Relaxed structures from a DFT study of the midpoint of the slip by 1/6[11-2] on (111) in a random fcc Au0.5Pd0.5 alloy

They can include metastable forms and reference structures, such as a clean host or a free molecule. Learned potentials proposed many of the starting structures, and made any amorphous part.

The alloy (36 Au and 36 Pd atoms), relaxed in r2SCAN with the slip held at 50% of its length:
72
Lattice="8.5198 -4.9189 0 0 9.8379 0 -0.71 0.4099 13.9967" pbc="T T T"
Au 0.723 6.11 1.245
Pd 4.957 -1.242 1.323
Pd 7.8 -1.217 1.281
Au 3.562 1.227 1.336
Pd 6.398 1.236 1.304
Au 0.71 1.259 1.288
Pd 2.157 3.679 1.268
Pd 4.966 3.705 1.321
Au 7.789 3.699 1.286
Pd 3.538 6.124 1.299
Au 6.334 6.166 1.336
Au 2.14 8.572 1.334
Pd 0.717 -0.399 3.64
Pd 3.525 -0.42 3.634
Au 6.368 -0.444 3.603
Pd 2.132 2.035 3.645
Au 4.957 2.065 3.62
Au 7.826 2.06 3.618
Au 0.728 4.483 3.594
Au 3.571 4.529 3.618
Pd 2.135 6.965 3.62
Pd 4.95 6.969 3.633
Au 7.801 -2.907 3.652
Pd 6.392 4.522 3.65
Au 3.563 -2.057 5.915
Pd 2.113 0.411 5.925
Au 4.965 0.404 5.925
Pd 7.819 0.39 5.939
Pd 3.543 2.887 5.942
Au 0.694 7.808 5.95
Pd 7.805 -4.507 5.968
Pd 6.402 -2.073 5.953
Au 0.707 2.836 5.967
Au 6.38 2.917 5.952
Au 2.139 5.337 5.964
Pd 4.988 5.361 5.951
Pd 6.408 -3.696 8.245
Au 3.522 1.238 8.228
Au 6.444 1.235 8.246
Au 5.009 -1.284 8.258
Pd 7.828 -1.237 8.259
Pd 0.685 1.211 8.253
Au 2.106 3.724 8.294
Pd 7.805 3.718 8.281
Au 4.969 3.76 8.275
Pd 0.714 6.149 8.28
Pd 3.553 6.164 8.287
Au 2.09 8.591 8.278
Au 7.804 -2.902 10.553
Au 3.546 -0.447 10.588
Au 6.429 -0.418 10.582
Au 2.099 2.068 10.587
Au 4.98 2.098 10.601
Au 7.859 2.083 10.6
Pd 0.722 4.53 10.601
Pd 3.534 4.546 10.599
Pd 6.401 4.521 10.578
Pd 2.137 6.94 10.588
Pd 4.971 6.936 10.569
Pd 0.702 9.42 10.581
Au 6.418 -2.069 12.919
Au 2.082 0.411 12.915
Pd 7.836 0.406 12.892
Pd 0.688 2.903 12.904
Au 3.526 2.908 12.945
Pd 6.418 2.864 12.912
Pd 2.095 5.336 12.911
Au 4.985 5.3 12.889
Pd 7.816 5.31 12.885
Pd 0.71 7.787 12.894
Au 3.524 7.751 12.922
Au 5.005 0.414 12.967

The alloy (36 Au and 36 Pd atoms), relaxed in r2SCAN with the slip held at 50% of its length:
72
Lattice="8.5198 -4.9189 0 0 9.8379 0 0 -0.8198 13.9973" pbc="T T T"
Au 7.07 -4.095 1.246
Pd 5.664 -1.651 1.238
Pd 8.508 -1.605 1.199
Au 4.256 0.831 1.239
Pd 7.106 0.818 1.201
Au 1.401 0.879 1.226
Pd 2.845 3.298 1.193
Pd 5.694 3.262 1.221
Au 8.506 3.262 1.215
Au 1.436 5.701 1.176
Pd 4.267 5.696 1.238
Au 2.843 -1.675 1.278
Au 7.09 -1.674 3.594
Pd 4.246 -1.649 3.62
Pd 2.843 0.789 3.634
Au 5.668 0.826 3.592
Au 1.434 3.262 3.574
Au 4.279 3.317 3.587
Pd 7.093 3.29 3.611
Pd 5.665 5.741 3.616
Au 0.012 5.751 3.585
Pd 2.844 5.759 3.582
Pd 1.417 8.204 3.642
Au 8.507 -4.157 3.657
Pd 2.822 -0.821 5.922
Au 5.674 -0.824 5.917
Pd 4.255 1.661 5.926
Au 7.091 1.686 5.929
Pd 0.012 4.079 5.932
Au 2.85 4.111 5.943
Pd 5.702 4.13 5.934
Au 1.402 6.573 5.939
Au 4.273 6.551 5.905
Pd 7.11 -3.299 5.951
Au 1.419 1.607 5.959
Pd 8.51 4.097 5.967
Pd 1.392 -0.021 8.247
Au 4.231 0.01 8.216
Au 7.157 0.005 8.233
Pd 0.018 2.451 8.25
Pd 7.115 4.912 8.241
Au 5.719 -2.512 8.254
Au 2.816 2.496 8.278
Au 5.682 2.53 8.255
Pd 8.512 2.486 8.272
Pd 1.428 4.919 8.269
Pd 4.264 4.935 8.271
Au 2.799 7.362 8.267
Au 8.513 -4.132 10.55
Au 4.25 -1.678 10.579
Au 7.143 -1.648 10.575
Au 2.806 0.838 10.57
Au 5.693 0.869 10.579
Pd 1.431 3.301 10.592
Pd 4.249 3.319 10.573
Pd 7.112 3.29 10.573
Pd 2.848 5.713 10.577
Pd 5.681 5.709 10.565
Au 0.051 5.769 10.59
Pd 1.405 8.187 10.574
Au 7.131 -3.283 12.911
Au 2.781 -0.831 12.891
Au 5.715 -0.811 12.926
Pd 7.123 1.644 12.894
Pd 1.406 1.672 12.889
Au 4.241 1.674 12.904
Pd 0.024 4.111 12.886
Pd 2.823 4.093 12.868
Au 5.689 4.071 12.876
Pd 8.514 4.084 12.882
Pd 1.416 6.55 12.882
Au 4.241 6.51 12.911

The alloy (36 Au and 36 Pd atoms), relaxed in r2SCAN with the slip held at 50% of its length:
72
Lattice="8.5198 -4.9189 0 0 9.8379 0 0.71 0.4099 13.9965" pbc="T T T"
Pd 5.67 -1.65 1.214
Pd 8.512 -1.629 1.195
Au 4.27 0.822 1.238
Pd 7.115 0.818 1.191
Au 1.406 0.866 1.217
Pd 2.841 3.284 1.188
Pd 5.685 3.269 1.194
Au 8.499 3.283 1.184
Au 1.434 5.703 1.164
Pd 4.254 5.715 1.192
Au 7.059 5.744 1.223
Au 2.849 8.172 1.248
Au 7.073 -0.855 3.497
Pd 4.244 -0.826 3.542
Pd 2.844 1.635 3.546
Au 5.67 1.646 3.526
Au 8.549 1.658 3.527
Au 1.429 4.075 3.522
Au 4.282 4.116 3.491
Pd 7.088 4.105 3.532
Pd 2.853 6.555 3.528
Pd 5.655 6.551 3.516
Pd 1.434 9.035 3.544
Au 8.499 -3.319 3.584
Au 4.979 -2.059 5.889
Pd 7.825 -2.055 5.94
Pd 3.52 0.401 5.894
Au 6.389 0.406 5.907
Au 2.116 2.833 5.94
Pd 4.968 2.89 5.908
Au 7.805 2.918 5.909
Pd 0.721 5.315 5.928
Au 3.565 5.331 5.924
Pd 6.416 5.365 5.898
Au 2.106 7.793 5.905
Pd 0.709 0.414 5.952
Pd 7.826 -3.696 8.226
Au 6.426 -1.283 8.245
Pd 2.106 1.211 8.236
Au 4.937 1.239 8.201
Au 7.865 1.238 8.229
Pd 0.728 3.683 8.245
Au 6.392 3.761 8.236
Au 3.507 -1.249 8.253
Au 3.524 3.725 8.268
Pd 2.138 6.149 8.258
Pd 4.977 6.161 8.259
Pd 0.707 8.634 8.262
Pd 6.393 -2.9 10.55
Au 0.705 2.016 10.54
Pd 2.117 -0.421 10.564
Au 4.96 -0.446 10.565
Au 7.852 -0.418 10.567
Au 3.516 2.069 10.562
Au 6.401 2.101 10.567
Pd 2.14 4.53 10.583
Pd 4.959 4.547 10.561
Pd 7.823 4.519 10.555
Pd 3.556 6.94 10.561
Au 0.761 6.998 10.583
Au 4.953 -2.096 12.886
Au 7.842 -2.053 12.899
Pd 0.705 0.396 12.868
Au 3.494 0.403 12.881
Au 6.425 0.423 12.917
Pd 2.118 2.902 12.885
Au 4.948 2.902 12.899
Pd 7.832 2.871 12.883
Pd 0.733 5.336 12.884
Pd 3.529 5.322 12.856
Au 6.398 5.299 12.855
Pd 2.127 7.778 12.875

The alloy (36 Au and 36 Pd atoms), relaxed in r2SCAN with the slip held at 50% of its length:
72
Lattice="8.5198 -4.9189 0 0 9.8379 0 -0.71 0.4099 13.9963" pbc="T T T"
Au 1.435 5.702 1.144
Pd 5.67 -1.65 1.208
Au 4.269 0.822 1.227
Pd 7.114 0.816 1.18
Au 1.404 0.865 1.201
Pd -0.009 3.293 1.187
Pd 2.843 3.283 1.184
Pd 5.687 3.275 1.188
Pd 4.257 5.713 1.183
Au 7.058 5.744 1.215
Au -0.021 8.201 1.17
Au 2.847 8.171 1.231
Au 7.075 -0.851 3.493
Pd 1.427 -0.809 3.521
Pd 4.239 -0.828 3.518
Pd 2.84 1.628 3.528
Au 5.673 1.652 3.498
Au 1.428 4.078 3.501
Au 4.285 4.116 3.487
Pd 7.104 4.108 3.524
Au 0.017 6.567 3.499
Pd 2.852 6.552 3.499
Pd 5.663 6.558 3.505
Au -0.021 1.605 3.554
Pd 2.818 -0.003 5.803
Au 5.665 -0.003 5.824
Pd 4.259 2.476 5.818
Au 7.096 2.51 5.841
Pd 5.71 4.943 5.823
Au 1.419 7.388 5.831
Au 4.282 7.36 5.805
Pd 7.1 -2.471 5.869
Au 1.413 2.433 5.868
Pd -0.014 4.92 5.86
Au 2.855 4.921 5.851
Pd -0.005 9.836 5.864
Pd 6.412 -3.701 8.206
Au 5.004 -1.285 8.226
Pd 7.837 -1.245 8.208
Pd 0.679 1.218 8.229
Au 3.537 1.232 8.172
Au 6.445 1.231 8.212
Au 4.978 3.749 8.207
Pd 7.8 3.717 8.243
Pd 0.72 6.149 8.238
Au 2.076 8.606 8.231
Au 2.096 3.733 8.256
Pd 3.549 6.171 8.253
Au 7.805 -2.9 10.529
Pd 6.401 4.52 10.541
Pd 4.975 6.938 10.539
Au 3.538 -0.446 10.552
Au 6.433 -0.419 10.551
Au 2.101 2.069 10.551
Au 4.98 2.102 10.557
Au 7.86 2.077 10.57
Pd 0.721 4.528 10.572
Pd 3.543 4.546 10.551
Pd 2.133 6.942 10.551
Pd 0.694 9.416 10.56
Pd 2.111 5.32 12.844
Au 4.98 5.301 12.845
Au 6.422 -2.052 12.89
Au 2.074 0.403 12.87
Au 5.005 0.421 12.905
Pd 7.832 0.415 12.869
Pd 0.698 2.902 12.876
Au 3.53 2.902 12.892
Pd 6.411 2.872 12.872
Pd 7.802 5.316 12.854
Au 3.533 7.742 12.874
Pd 0.707 7.778 12.861

The alloy (36 Au and 36 Pd atoms), relaxed in r2SCAN with the slip held at 50% of its length:
72
Lattice="8.5198 -4.9189 0 0 9.8379 0 0 -0.8198 13.9949" pbc="T T T"
Au 1.434 5.704 1.136
Au 7.057 -4.094 1.206
Au 2.847 -1.667 1.221
Pd 5.67 -1.652 1.197
Pd 8.512 -1.627 1.173
Au 4.27 0.823 1.216
Pd 7.113 0.816 1.172
Au 1.409 0.863 1.187
Pd 2.844 3.285 1.172
Pd 5.685 3.276 1.178
Au 8.498 3.282 1.161
Pd 4.256 5.715 1.174
Pd 5.66 -3.281 3.499
Au 8.506 -3.316 3.531
Au 7.076 -0.852 3.477
Pd 1.426 -0.811 3.514
Pd 4.238 -0.828 3.504
Pd 2.845 1.627 3.519
Au 5.671 1.656 3.49
Au 1.434 4.077 3.484
Au 4.284 4.117 3.482
Pd 7.1 4.11 3.515
Au 0.014 6.568 3.492
Pd 2.847 6.554 3.493
Pd 8.515 -4.921 5.839
Au 4.274 -2.47 5.785
Pd 7.108 -2.481 5.822
Pd 2.827 0.002 5.79
Au 5.675 -0.003 5.799
Au 1.418 2.429 5.843
Pd 4.255 2.483 5.817
Au 7.09 2.509 5.83
Pd 0.004 4.901 5.819
Au 2.851 4.924 5.84
Pd 5.699 4.945 5.818
Au 1.402 7.396 5.824
Pd 7.121 -4.105 8.107
Au 2.803 -1.652 8.146
Au 5.716 -1.697 8.132
Pd 1.401 0.812 8.117
Au 4.236 0.836 8.101
Au 7.151 0.827 8.135
Pd 0.013 3.268 8.143
Au 2.811 3.306 8.198
Au 5.685 3.347 8.176
Pd 8.517 3.311 8.179
Pd 1.421 5.739 8.151
Pd 4.258 5.742 8.166
Au 4.251 -1.689 10.529
Au 7.136 -1.65 10.534
Au 0.001 0.78 10.498
Au 2.814 0.856 10.518
Au 5.684 0.879 10.542
Pd 4.251 3.326 10.546
Pd 7.118 3.284 10.545
Pd 2.842 5.716 10.516
Pd 5.693 5.718 10.492
Pd 1.412 8.18 10.54
Pd 1.418 3.296 10.564
Au 0.043 5.76 10.557
Pd 2.818 4.094 12.832
Au 5.691 4.076 12.834
Pd 8.516 4.088 12.849
Pd 1.418 6.549 12.847
Au 7.133 -3.285 12.873
Au 2.788 -0.825 12.85
Au 5.713 -0.811 12.895
Pd 7.119 1.639 12.865
Pd 1.408 1.67 12.861
Au 4.238 1.673 12.88
Pd 0.019 4.105 12.864
Au 4.244 6.51 12.859

The alloy (36 Au and 36 Pd atoms), relaxed in r2SCAN with the slip held at 50% of its length:
72
Lattice="8.5198 -4.9189 0 0 9.8379 0 0.71 0.4099 13.9969" pbc="T T T"
Au 8.496 3.28 1.136
Au 1.435 5.705 1.117
Pd 5.67 -1.651 1.186
Pd 8.515 -1.626 1.172
Au 4.269 0.823 1.204
Pd 7.115 0.818 1.167
Au 1.406 0.861 1.178
Pd 2.85 3.285 1.161
Pd 5.686 3.276 1.168
Pd 4.256 5.715 1.165
Au 7.056 5.745 1.19
Au 2.84 8.168 1.205
Au 8.506 -3.317 3.521
Au 7.075 -0.851 3.469
Pd 4.236 -0.829 3.492
Pd 2.843 1.626 3.509
Au 5.669 1.656 3.479
Au 8.536 1.65 3.476
Au 1.436 4.077 3.472
Au 4.285 4.118 3.473
Pd 7.101 4.11 3.499
Pd 2.848 6.554 3.48
Pd 5.661 6.558 3.485
Pd 1.426 9.024 3.5
Pd 7.108 -2.481 5.812
Pd 2.822 0.002 5.786
Au 5.673 -0.003 5.788
Pd 8.528 -0.019 5.809
Au 1.416 2.426 5.834
Pd 4.253 2.479 5.805
Au 7.092 2.508 5.811
Au 2.85 4.926 5.829
Pd 8.516 4.917 5.827
Pd 5.701 4.951 5.804
Au 1.405 7.395 5.811
Au 4.273 7.371 5.773
Au 5.717 -1.694 8.119
Pd 8.536 -1.645 8.122
Pd 1.394 0.802 8.117
Au 4.229 0.828 8.089
Au 7.158 0.827 8.11
Pd 8.517 3.31 8.147
Au 5.683 3.352 8.131
Pd 4.263 5.75 8.139
Pd 7.118 5.733 8.098
Au 2.796 8.18 8.136
Au 2.814 3.313 8.164
Pd 1.427 5.736 8.151
Au 8.495 -3.305 10.414
Au 4.235 -0.865 10.45
Au 7.126 -0.825 10.449
Pd 7.121 4.113 10.446
Pd 5.663 6.516 10.429
Au 2.799 1.662 10.466
Au 5.7 1.68 10.453
Au 8.597 1.683 10.477
Pd 1.432 4.119 10.489
Pd 4.259 4.124 10.461
Pd 2.859 6.528 10.461
Pd 1.417 9.026 10.465
Pd 0.695 0.401 12.823
Au 3.495 0.393 12.845
Pd 7.812 2.873 12.836
Pd 0.732 5.337 12.846
Pd 3.527 5.316 12.812
Au 6.387 5.309 12.819
Pd 2.099 7.766 12.795
Au 4.951 -2.096 12.853
Au 7.876 -2.039 12.862
Au 6.435 0.421 12.887
Pd 2.141 2.905 12.859
Au 4.954 2.897 12.854
